Relaxed structures from a DFT study of an O vacancy near the interface of amorphous HfO2 on amorphous InGaZn4O7

They can include metastable forms and reference structures, such as a clean host or a free molecule. Learned potentials proposed many of the starting structures, and made any amorphous part.

A periodic cell (Ga11Hf40In11O156Zn44, charge +1, net moment 1 μB), relaxed in HSE06:
262
Lattice="11 0 0 0 11 0 0 0 26.5684" pbc="T T T"
O 4.348 8.641 0.116
O 0.006 7.036 0.427
O 3.037 6.424 0.618
O 9.743 9.446 0.803
O 6.742 8.96 0.94
In 1.473 2.455 0.965
Zn 7.389 7.114 1.073
Zn 0.122 10.777 1.121
O 1.926 9.987 1.188
O 6.207 5.573 1.289
Zn 5.924 1.832 1.502
O 1.261 4.431 1.519
Zn 2.892 8.335 1.452
O 5.21 0.004 1.552
In 8.007 10.47 1.565
Zn 4.457 5.997 1.996
O 10.865 1.529 2.091
Zn 10.199 7.827 2.12
Zn 3.341 0.04 2.158
O 7.843 1.416 2.223
O 2.644 1.818 2.544
O 5.392 3.286 2.61
Zn 5.563 9.107 2.596
O 8.906 4.108 2.681
Zn 6.933 4.401 2.704
O 8.459 7.224 2.739
Ga 9.292 2.347 2.805
O 4.218 7.792 2.865
Zn 1.472 5.17 3.257
O 3.454 5.411 3.609
O 0.118 6.534 3.604
O 7.075 9.956 3.572
Zn 0.981 1.844 3.8
In 3.747 3.215 3.786
O 10.279 9.193 3.863
O 3.994 10.526 3.99
In 9.053 5.703 4.124
Zn 5.784 0.22 4.407
O 9.945 1.877 4.532
O 1.731 3.533 4.453
Zn 8.261 8.701 4.455
O 7.109 4.876 4.622
Ga 3.597 7.019 4.638
O 2.184 8.354 4.552
Ga 0.394 7.968 4.749
Zn 10.147 10.937 4.741
O 5.035 2.054 5.038
O 1.282 0.29 5.12
Ga 2.745 10.015 5.182
Zn 6.386 3.359 5.497
O 8.306 7.189 5.647
O 5.073 7.392 5.667
Zn 1.067 4.68 5.946
O 10.074 4.967 5.852
Zn 9.573 3.074 6.127
Zn 6.536 6.141 6.082
O 8.896 10.376 6.106
O 2.417 6.098 6.24
O 6.017 10.842 6.387
O 0.096 7.929 6.556
Ga 1.191 1.337 6.681
O 7.778 2.411 6.745
Zn 5.379 8.972 6.738
Zn 4.684 1.312 6.784
Ga 7.699 0.497 6.94
O 0.472 2.987 6.94
O 5.364 4.501 6.884
O 3.297 9.476 6.889
In 9.477 6.56 7.319
O 2.861 1.107 7.418
Zn 10.2 9.552 7.367
Zn 3.717 5.287 7.496
Zn 1.999 7.664 7.541
O 0.102 0.288 7.729
O 7.646 5.521 7.963
In 6.6 3.645 8.412
O 6.354 8.334 8.352
O 5.239 2.022 8.521
Ga 2.668 10.446 8.479
Zn 0.633 3.881 8.739
O 7.713 0.255 8.752
O 10.684 5.576 8.754
O 3.479 6.887 8.85
O 9.408 8.38 8.756
O 2.603 4.141 8.895
O 1.467 9.076 8.854
Zn 3.321 2.351 9.217
Zn 4.633 8.348 9.421
Ga 0.244 0.908 9.463
Zn 5.75 0.509 9.59
In 6.733 6.444 9.58
O 4.192 10.238 9.612
O 2.045 0.757 9.846
O 10.693 2.579 9.837
In 7.716 9.334 9.79
O 5.332 4.908 10.036
In 10.933 8.915 10.283
Zn 8.241 1.361 10.424
O 7.356 3.129 10.419
In 3.281 5.503 10.44
O 10.134 10.846 10.411
Ga 10.26 5.918 10.48
O 6.046 7.974 10.837
O 8.406 6.121 10.884
O 4.042 2.099 11.066
O 0.495 7.122 11.128
O 6.897 10.969 11.086
Zn 5.547 3.356 11.341
O 8.903 8.862 11.513
In 3.32 10.984 11.527
Zn 8.397 4.277 11.642
O 10.39 4.557 11.742
Zn 10.759 2.633 11.784
O 1.595 9.816 11.995
O 2.26 4.611 12.087
O 3.679 6.883 12.116
Zn 2.033 7.958 12.214
Zn 9.407 10.614 12.236
O 9.074 1.599 12.285
Zn 2.727 2.694 12.413
Zn 8.246 7.368 12.533
Ga 5.155 7.936 12.49
O 4.664 9.704 12.617
Zn 6.329 10.768 12.91
O 1.007 1.857 13.023
Zn 0.547 5.466 13.073
O 5.121 4.011 13.166
O 3.685 0.937 13.465
O 6.472 7.052 13.451
O 8.155 4.115 13.593
Zn 3.49 5.178 13.56
O 6.516 1.606 13.75
Zn 1.037 10.871 13.688
Ga 8.231 2.276 13.814
O 1.34 7.153 13.844
O 9.512 6.658 13.867
O 10.158 10.012 13.925
Zn 6.443 5.082 14.014
Zn 10.672 8.147 14.287
O 7.041 9.641 14.346
O 2.954 3.224 14.461
Hf 4.797 2.229 14.641
Zn 4.043 10.255 14.614
O 10.928 4.284 14.677
O 4.418 8.229 14.862
Hf 1.122 2.705 15.002
O 2.149 9.764 14.984
O 9.207 1.54 15.178
Hf 9.246 5.265 15.319
O 3.107 5.781 15.395
Hf 8.645 10.381 15.353
Hf 2.513 7.727 15.496
Hf 6.413 7.85 15.542
O 0.844 0.88 15.635
O 7.229 5.912 15.636
O 4.737 0.7 16.007
O 5.174 3.757 16.014
O 8.437 8.34 16.001
O 0.527 8.116 16.171
O 8.185 3.811 16.298
O 7.493 0.49 16.618
O 1.87 3.247 16.849
O 10.033 10.097 16.765
Hf 1.149 10.274 16.827
Hf 3.434 4.556 16.97
O 5.821 9.085 17.048
O 9.795 6.04 17.119
O 5.37 6.539 17.079
Hf 8.719 2.107 17.212
O 2.739 8.681 17.344
Hf 6.604 4.739 17.42
Hf 9.917 8.041 17.388
Hf 5.765 0.04 17.635
O 10.318 3.522 18.022
O 1.889 0.597 18.085
O 2.923 6.069 18.204
Hf 4.397 7.861 18.269
O 10.091 1.109 18.376
O 7.261 2.829 18.398
Hf 0.929 2.233 18.539
O 4.876 4.237 18.472
O 8.492 8.596 18.748
O 7.74 5.752 18.846
O 0.084 9.449 18.779
O 4.604 9.855 18.941
O 7.369 0.223 19.07
O 4.985 1.465 19.175
Hf 9.617 5.021 19.19
O 2.329 3.657 19.31
O 0.413 6.828 19.352
Hf 9.198 10.519 19.368
O 5.743 7.441 19.823
Hf 1.927 5.578 19.986
Hf 4.226 3.207 20.065
Hf 1.26 8.642 20.127
O 3.03 7.577 20.271
Hf 7.765 7.625 20.32
Hf 7.242 1.939 20.388
O 8.751 3.504 20.382
Hf 4.288 10.961 20.498
O 0.734 1.797 20.559
O 0.05 4.537 20.684
O 2.263 10.355 20.653
O 9.053 0.914 20.88
O 9.167 6.375 20.969
O 5.937 3.422 21.086
O 8.903 9.33 21.072
O 3.609 5.025 21.157
O 3.436 1.671 21.333
O 6.084 0.489 21.4
Hf 10.122 2.56 21.498
Hf 4.769 7.428 21.61
O 0.32 8.711 21.875
O 4.595 9.456 21.876
Hf 1.794 0.744 22.087
O 1.386 6.165 22.138
O 6.782 8.221 22.125
Hf 10.331 5.678 22.459
O 5.916 5.986 22.526
O 7.748 2.474 22.63
Hf 9.746 9.952 22.844
O 10.878 0.973 22.894
Hf 6.234 10.181 22.91
O 1.718 3.364 23.017
Hf 6.551 4.099 22.956
O 10.255 3.785 23.125
Hf 2.957 4.803 23.097
O 3.54 7.236 23.26
O 2.14 9.935 23.259
Hf 1.552 7.943 23.414
O 8.094 10.897 23.441
O 8.313 5.488 23.459
O 4.601 3.613 23.659
O 8.822 8.403 23.792
O 2.278 1.196 24.05
Hf 7.15 7.143 24.04
O 10.921 6.816 24.179
O 5.624 0.649 24.257
O 5.909 8.864 24.541
Hf 7.731 1.522 24.642
Hf 0.541 2.479 24.555
O 10.928 9.598 24.58
O 2.47 5.694 24.836
O 7.188 3.565 24.935
Zn 9.115 4.165 24.886
Hf 4.016 2.059 24.976
O 9.54 2.054 25.034
O 5.633 6.132 25.155
O 2.151 8.367 25.296
Hf 1.939 10.452 25.253
Hf 3.929 7.181 25.422
O 10.94 4.175 25.645
Hf 9.926 8.089 25.574
O 2.359 3.064 25.756
O 8.226 7.054 25.849
O 3.715 0.191 25.889
O 0.763 0.93 26.117
O 7.323 0.318 26.245
Zn 5.954 4.472 26.248
Hf 5.539 10.201 26.175
O 5.17 2.677 26.427
Hf 1.202 5.538 26.446

A periodic cell (Ga22Hf80In22O313Zn88, charge +2), relaxed in HSE06:
525
Lattice="11 11 0 -11 11 0 0 0 26.5684" pbc="T T T"
O 4.338 8.616 0.205
O -0.043 18.082 0.411
O 0.026 7.104 0.528
O 2.999 6.439 0.596
O 3.014 17.578 0.662
O -1.249 20.515 0.786
In 1.505 2.548 0.921
O -4.253 8.976 0.879
O 6.73 8.988 0.945
O -1.282 9.454 0.897
In 1.424 13.453 0.917
Zn -3.613 18.151 1.042
Zn -3.641 7.131 1.144
Zn 0.169 10.748 1.082
Zn 0.121 21.842 1.119
O -9.044 10.062 1.161
O -4.812 5.568 1.309
O -4.79 16.614 1.311
Zn -8.058 8.435 1.433
O 1.232 4.493 1.51
Zn 2.824 8.321 1.47
O -5.704 11.044 1.524
Zn 5.91 12.808 1.454
Zn -5.052 12.898 1.488
O 1.338 15.46 1.472
O 1.824 9.912 1.63
In -3.01 10.513 1.562
In 7.998 10.491 1.551
O 5.124 11.008 1.565
Zn 4.435 6.033 1.964
Zn 4.446 17.052 1.964
O -0.11 1.585 2.093
Zn -7.581 11.136 2.075
O -0.146 12.556 2.069
Zn -0.814 18.855 2.076
Zn -0.788 7.888 2.194
Zn 3.282 11.035 2.247
O -3.168 12.444 2.281
O 7.852 12.421 2.255
Zn -5.42 9.187 2.516
O -8.334 12.88 2.504
O 2.621 12.855 2.524
Zn 5.534 9.134 2.57
O 5.408 14.253 2.598
O -2.101 4.118 2.706
Zn -4.073 4.39 2.706
O -5.541 14.29 2.706
O -2.071 15.138 2.694
Zn -4.046 15.458 2.709
O -2.537 18.252 2.741
Ga -1.695 2.361 2.806
O -2.546 7.241 2.789
O -6.74 7.856 2.84
Ga -1.7 13.369 2.796
O 4.225 7.797 2.897
Zn 1.479 5.191 3.245
Zn 1.489 16.189 3.221
O 3.457 5.428 3.615
O -3.916 9.965 3.576
O 7.067 9.966 3.567
O 3.471 16.456 3.596
O 0.131 17.544 3.601
O 0.117 6.523 3.667
In 3.745 14.226 3.74
Zn 1.006 1.862 3.771
Zn 0.985 12.859 3.775
In -7.245 14.241 3.781
O -0.731 9.176 3.941
O -7.008 10.58 3.949
O -0.71 20.215 3.855
In -1.949 5.702 4.144
O 4.011 10.548 4.058
In -1.925 16.724 4.125
Zn -2.755 8.677 4.44
Zn 8.253 8.683 4.397
Zn -5.211 11.236 4.393
Zn 5.8 11.232 4.412
O 1.743 14.562 4.436
O -1.046 1.887 4.539
O 1.743 3.541 4.459
O -1.036 12.887 4.528
O 2.201 19.376 4.54
O -3.903 4.884 4.628
Ga 3.637 7.046 4.62
O 2.199 8.34 4.631
O -3.862 15.893 4.65
Ga 3.633 18.074 4.586
Zn -0.852 10.946 4.744
Zn 10.142 10.952 4.734
Ga 0.406 18.987 4.731
Ga 0.408 7.958 4.796
O 5.024 13.079 5.04
O -9.702 11.317 5.108
O 1.29 11.304 5.123
O -5.984 13.064 5.061
Ga -8.237 10.049 5.15
Ga 2.743 10.021 5.207
Zn -4.627 14.37 5.471
Zn 6.372 14.372 5.501
O -2.679 18.211 5.645
O -2.711 7.189 5.679
O -5.931 7.411 5.672
O 5.074 7.386 5.713
Zn 1.057 4.682 5.949
O -0.942 4.961 5.873
Zn 1.068 15.691 5.933
O -0.923 15.976 5.856
Zn -1.427 3.07 6.132
Zn -4.47 6.153 6.085
O -2.092 10.42 6.131
O 8.915 10.418 6.122
Zn -1.427 14.081 6.113
Zn -4.447 17.149 6.1
O 2.394 6.075 6.295
O 2.399 17.103 6.26
O -4.977 10.855 6.379
O 6.031 10.855 6.394
O 0.097 18.948 6.536
O 0.086 7.921 6.595
Ga 1.198 1.346 6.676
Zn -5.619 8.991 6.749
Ga 1.197 12.339 6.681
O -3.224 13.428 6.748
Zn 5.377 8.985 6.766
Zn -6.315 12.312 6.795
Zn 4.683 12.306 6.774
O 7.775 13.426 6.754
O 0.474 2.989 6.947
O -7.687 9.518 6.862
O 3.316 9.499 6.913
O 0.475 13.988 6.924
O -5.636 15.496 6.89
O 5.372 15.523 6.893
Ga -3.306 11.516 6.954
Ga 7.703 11.511 6.958
In -1.53 6.561 7.338
In -1.518 17.579 7.316
Zn -0.811 9.556 7.374
O -8.138 12.129 7.43
O 2.867 12.124 7.425
Zn -0.794 20.564 7.369
Zn 3.725 5.291 7.511
Zn 3.716 16.299 7.485
Zn 1.989 18.654 7.536
Zn 2.003 7.642 7.572
O 0.132 0.286 7.732
O 0.133 11.273 7.733
O -3.355 5.518 7.996
O -3.364 16.542 7.965
O -4.65 8.335 8.357
O 6.361 8.346 8.37
In -4.41 14.656 8.417
In 6.595 14.655 8.424
Ga 2.671 10.445 8.49
Ga -8.326 10.451 8.471
O -5.754 13.022 8.525
O 5.26 13.021 8.504
Zn 0.642 14.875 8.726
O -0.305 16.574 8.726
O -1.58 19.383 8.75
Zn 0.649 3.882 8.75
O -0.332 5.557 8.758
O -1.607 8.378 8.755
O -3.303 11.255 8.761
O 7.726 11.26 8.764
O 3.491 17.885 8.849
O 1.477 20.073 8.831
O 2.617 4.137 8.925
O 3.513 6.881 8.866
O 1.478 9.065 8.861
O 2.612 15.137 8.88
Zn -7.674 13.343 9.235
Zn 3.332 13.347 9.206
Zn -6.364 8.342 9.444
Ga 0.262 0.905 9.469
Zn 4.644 8.348 9.479
Ga 0.253 11.898 9.467
In -4.253 6.441 9.612
O -6.803 10.232 9.602
O 4.203 10.242 9.613
Zn -5.262 11.526 9.626
Zn 5.75 11.531 9.62
In -4.258 17.458 9.599
O -0.293 2.574 9.836
In -3.295 9.334 9.796
In 7.727 9.339 9.804
O 2.052 11.755 9.846
O -0.307 13.572 9.809
O -8.94 11.747 9.855
O -5.635 15.892 10.037
O 5.347 15.894 10.025
In -0.065 8.916 10.289
In -0.035 19.923 10.297
O -0.878 10.842 10.395
O 10.146 10.849 10.415
Zn -2.758 12.339 10.437
Zn 8.26 12.349 10.448
O -3.637 14.112 10.395
O 7.373 14.12 10.412
In 3.292 16.497 10.431
In 3.318 5.497 10.466
Ga -0.742 5.906 10.487
Ga -0.715 16.915 10.458
O -4.952 7.96 10.846
O -2.587 6.104 10.905
O 6.074 7.977 10.864
O -2.566 17.108 10.855
O 4.082 13.078 11.032
O 0.497 7.113 11.093
O -4.11 10.958 11.099
O 6.913 10.967 11.09
O -6.924 13.064 11.068
O 0.525 18.111 11.093
Zn 5.57 14.343 11.345
Zn -5.434 14.337 11.363
O -2.098 8.846 11.491
In -7.666 10.95 11.545
In 3.325 10.966 11.531
O -2.055 19.857 11.497
Zn -2.577 15.257 11.61
Zn -2.59 4.259 11.665
O -0.592 4.538 11.736
O -0.586 15.542 11.7
Zn -0.236 2.61 11.791
Zn -0.242 13.617 11.766
O 1.594 9.787 11.941
O 3.703 6.912 12.046
O -9.403 9.779 11.959
O 2.282 15.581 12.043
O 2.305 4.585 12.093
O 3.691 17.87 12.095
Zn 2.044 7.935 12.171
Zn -1.593 10.594 12.238
Zn 2.038 18.929 12.24
Zn 9.436 10.598 12.265
O -1.927 12.578 12.283
O 9.083 12.579 12.307
Zn -8.261 13.646 12.41
Zn 2.75 13.666 12.382
Ga -5.837 7.911 12.528
Zn -2.701 18.361 12.515
Zn -2.735 7.381 12.569
Ga 5.159 7.933 12.564
O -6.313 9.68 12.605
O 4.706 9.722 12.595
Zn -4.659 10.748 12.945
Zn 6.371 10.765 12.929
O 1.027 12.807 12.94
O 1.016 1.812 12.996
Zn 0.573 5.408 13.076
Zn 0.518 16.451 13.083
O -5.875 14.988 13.178
O 5.141 14.988 13.154
O 6.551 7.031 13.409
O 3.708 11.927 13.437
O -4.508 7.017 13.451
O -7.289 11.885 13.483
O -2.849 15.071 13.534
Zn 3.49 16.133 13.534
O -2.833 4.086 13.596
Zn 3.463 5.059 13.661
Zn -9.944 10.827 13.692
Zn 1.037 10.814 13.676
O 1.387 7.081 13.781
O -4.483 12.586 13.784
O 6.54 12.596 13.768
Ga -2.758 13.24 13.841
O -1.439 17.604 13.825
O -1.486 6.654 13.901
O -0.82 9.94 13.877
Ga 8.262 13.252 13.864
Zn -4.539 16.081 13.949
O 1.358 18.108 13.852
O -0.814 20.967 13.938
Zn -4.543 5.061 14.017
Zn -0.259 8.094 14.315
O -3.876 9.578 14.307
O 7.125 9.623 14.326
O 2.938 3.158 14.413
O 2.949 14.187 14.418
Zn -0.318 19.094 14.357
Zn -6.951 10.222 14.65
Zn 4.07 10.226 14.585
Hf 4.803 13.213 14.634
O -0.095 15.207 14.607
O -0.074 4.247 14.659
O 4.503 8.143 14.71
Hf -6.208 13.198 14.693
O -6.55 8.205 14.842
O -8.843 9.684 14.94
O 2.191 9.684 14.888
Hf 1.114 13.633 14.932
Hf 1.115 2.66 15.007
O -1.734 12.495 15.17
O 9.262 12.526 15.217
Hf -1.74 5.243 15.344
Hf -1.77 16.194 15.273
O 3.145 16.728 15.346
Hf 2.574 7.668 15.421
Hf -2.289 10.311 15.369
Hf 8.713 10.322 15.408
O 3.086 5.707 15.479
Hf 6.507 7.825 15.507
Hf 2.549 18.662 15.514
O -3.76 5.888 15.638
Hf -4.552 7.832 15.568
O -10.095 11.812 15.594
O 0.947 11.802 15.56
O -3.768 16.857 15.584
O -6.244 11.679 16.049
O 4.757 11.669 15.988
O 5.149 14.729 16.015
O -2.502 19.294 16.002
O 0.627 7.947 16.147
O -2.571 8.339 16.129
O -5.918 14.727 16.074
O -2.852 14.722 16.222
O 0.578 19.046 16.202
O -2.823 3.783 16.291
O -0.784 9.987 16.623
O -3.471 11.432 16.586
O 7.541 11.456 16.639
O 1.859 3.209 16.831
Hf -9.791 10.23 16.825
Hf 1.283 10.218 16.828
O 1.794 14.234 16.769
O -0.885 21.024 16.807
O 5.419 6.549 17.032
O 5.853 9.099 16.973
Hf 3.373 15.518 16.962
O -1.257 16.975 17.032
Hf 3.391 4.549 17.142
O -1.185 6.009 17.131
O -5.616 6.57 17.072
O -5.16 9.097 17.053
O 2.893 8.705 17.189
Hf -2.29 13.051 17.216
O -8.193 8.762 17.286
Hf 8.719 13.106 17.261
Hf -4.423 4.726 17.408
Hf -0.952 8.025 17.427
Hf -4.402 15.698 17.385
Hf -0.971 18.944 17.487
Hf 5.801 11.065 17.632
Hf -5.169 11.04 17.685
O -0.685 3.499 18.019
O 1.913 11.638 18.047
O -0.752 14.481 18.026
O 2.813 17.125 18.033
O -9.116 11.589 18.079
Hf 4.49 7.903 18.169
O 2.993 6.164 18.33
Hf -6.593 7.92 18.25
O -0.884 12.003 18.309
O -0.9 1.094 18.411
O -3.758 13.822 18.353
O 7.24 13.851 18.407
Hf 0.894 13.25 18.476
O -6.099 15.235 18.538
O 4.824 15.278 18.459
Hf 0.931 2.214 18.555
O 0.301 9.326 18.626
O 8.501 8.617 18.738
O -3.27 5.759 18.799
O -3.289 16.778 18.764
O -2.251 8.603 18.937
O 4.72 9.855 18.941
O 0.125 20.411 18.862
O -6.291 9.87 19.004
O 0.187 17.76 19.036
O -3.547 11.24 19.059
O 7.425 11.284 19.109
O 4.961 12.487 19.129
Hf -1.406 16.082 19.133
O 2.357 3.722 19.221
Hf -1.36 5.042 19.162
O 2.299 14.737 19.162
O -5.924 12.469 19.281
O 0.297 6.762 19.361
Hf 9.238 10.502 19.411
Hf -1.677 10.571 19.554
O -5.302 7.348 19.806
O 5.645 7.442 19.836
Hf 1.832 16.668 19.833
Hf 4.158 14.213 20.034
Hf 1.891 5.633 20.052
Hf -6.798 14.202 20.133
O 3.047 18.605 20.094
Hf -3.31 7.533 20.261
Hf 1.034 8.716 20.349
Hf -3.797 12.974 20.348
Hf -3.307 18.678 20.299
Hf 1.291 19.696 20.258
O -2.216 3.423 20.39
Hf 7.263 12.952 20.439
O -2.31 14.627 20.357
O 2.335 10.283 20.509
Hf 4.263 10.99 20.464
O 0.622 12.966 20.495
O 0.791 1.773 20.563
O 2.749 7.545 20.611
Hf -6.585 10.943 20.617
O 0.034 4.533 20.686
O -8.567 10.302 20.687
O 0.052 15.689 20.692
O -1.961 6.262 20.922
O -2.036 12.078 20.859
O -1.928 17.431 20.929
O -0.163 10.306 21.033
O 9.147 11.842 21.026
O 5.889 14.425 21.05
O 8.844 9.312 21.087
O -5.09 14.425 21.138
O 3.378 16.095 21.117
O 3.547 4.938 21.234
O 3.271 12.668 21.162
O -2.66 9.404 21.299
O 6.04 11.511 21.417
O -7.547 12.629 21.386
Hf -0.768 2.628 21.533
O -4.794 11.472 21.494
Hf -0.991 13.69 21.528
Hf -6.327 7.33 21.577
Hf 4.696 7.463 21.646
O 1.019 17.964 21.645
O -6.173 9.342 21.841
Hf 1.548 11.67 21.807
O 4.487 9.504 21.925
O 0.395 20.452 21.893
O -0.06 7.968 22.07
O 6.71 8.294 22.125
Hf -9.194 11.678 22.149
O -4.274 7.749 22.158
O 1.363 5.922 22.291
Hf -0.709 16.826 22.394
Hf -0.754 5.826 22.451
O 5.937 6.038 22.511
O -5.613 5.726 22.631
Hf -4.262 9.876 22.601
O -3.151 13.584 22.639
O 7.665 13.434 22.651
Hf 9.652 10.175 22.778
O 1.631 3.216 22.935
Hf -1.071 9.833 22.865
Hf 6.142 10.2 22.929
O -0.128 12.219 22.927
Hf 6.554 15.077 22.945
O -0.103 1.081 22.96
O 1.531 9.767 22.988
Hf -4.444 15.151 22.968
Hf 2.858 4.669 23.144
O 1.831 14.635 23.119
O -0.685 14.939 23.111
O -0.796 3.895 23.154
Hf 3.302 15.857 23.185
O 3.311 18.232 23.209
O 3.568 7.235 23.305
O -2.857 5.505 23.38
O -8.578 9.976 23.383
Hf 1.423 19.219 23.365
Hf 1.537 7.693 23.462
O -2.697 10.9 23.492
O 7.971 10.93 23.528
O -2.669 16.566 23.451
O 4.679 14.437 23.687
O -6.396 14.65 23.668
O -2.168 19.471 23.746
O -2.19 8.313 23.833
O 2.309 12.098 23.77
Hf 7.159 7.206 24.015
O -8.705 12.201 24.116
O -0.043 17.878 24.118
Hf -3.864 7.118 24.2
O 5.549 11.608 24.322
O -0.067 6.726 24.441
O -4.876 8.982 24.439
O -5.292 11.837 24.403
Hf 0.587 13.604 24.439
O -0.041 20.675 24.491
Hf 0.525 2.454 24.571
O 5.824 8.863 24.568
Hf -3.195 12.533 24.587
Hf 7.65 12.553 24.707
O 2.404 5.798 24.796
O -0.225 9.668 24.768
Zn -1.89 4.134 24.891
O -3.821 14.609 24.93
Zn -1.863 15.209 24.863
O -1.513 2.015 25.045
Hf 1.782 10.493 24.97
Hf 3.959 12.949 24.954
Hf -6.89 13.086 24.985
O 7.188 14.624 24.966
O 2.629 16.581 24.96
O -1.425 13.209 25.056
O -5.448 6.215 25.241
O 5.655 6.181 25.169
O 2.213 8.493 25.21
O 1.999 19.341 25.322
Hf 3.95 7.216 25.43
Hf -7.182 7.255 25.397
Hf -8.95 10.483 25.375
Hf -1.052 19.166 25.506
O -0.007 15.265 25.628
O 2.338 3.179 25.676
O -0.11 4.127 25.716
Hf -1.12 8.091 25.678
O 2.338 13.919 25.71
O 3.563 11.079 25.83
O -2.762 18.157 25.831
O -2.773 6.97 25.944
Hf -5.368 10.312 26.028
O -7.235 11.31 25.991
O 0.777 11.876 26.08
O 0.798 0.963 26.15
Hf 5.445 10.201 26.192
Zn -5.026 15.524 26.234
O -3.578 11.37 26.26
O 7.218 11.376 26.315
Zn 5.891 15.465 26.258
Hf 1.122 5.581 26.395
O 5.145 13.642 26.388
Hf 1.202 16.616 26.432
O -6.702 8.813 26.508
O -5.912 13.814 26.524
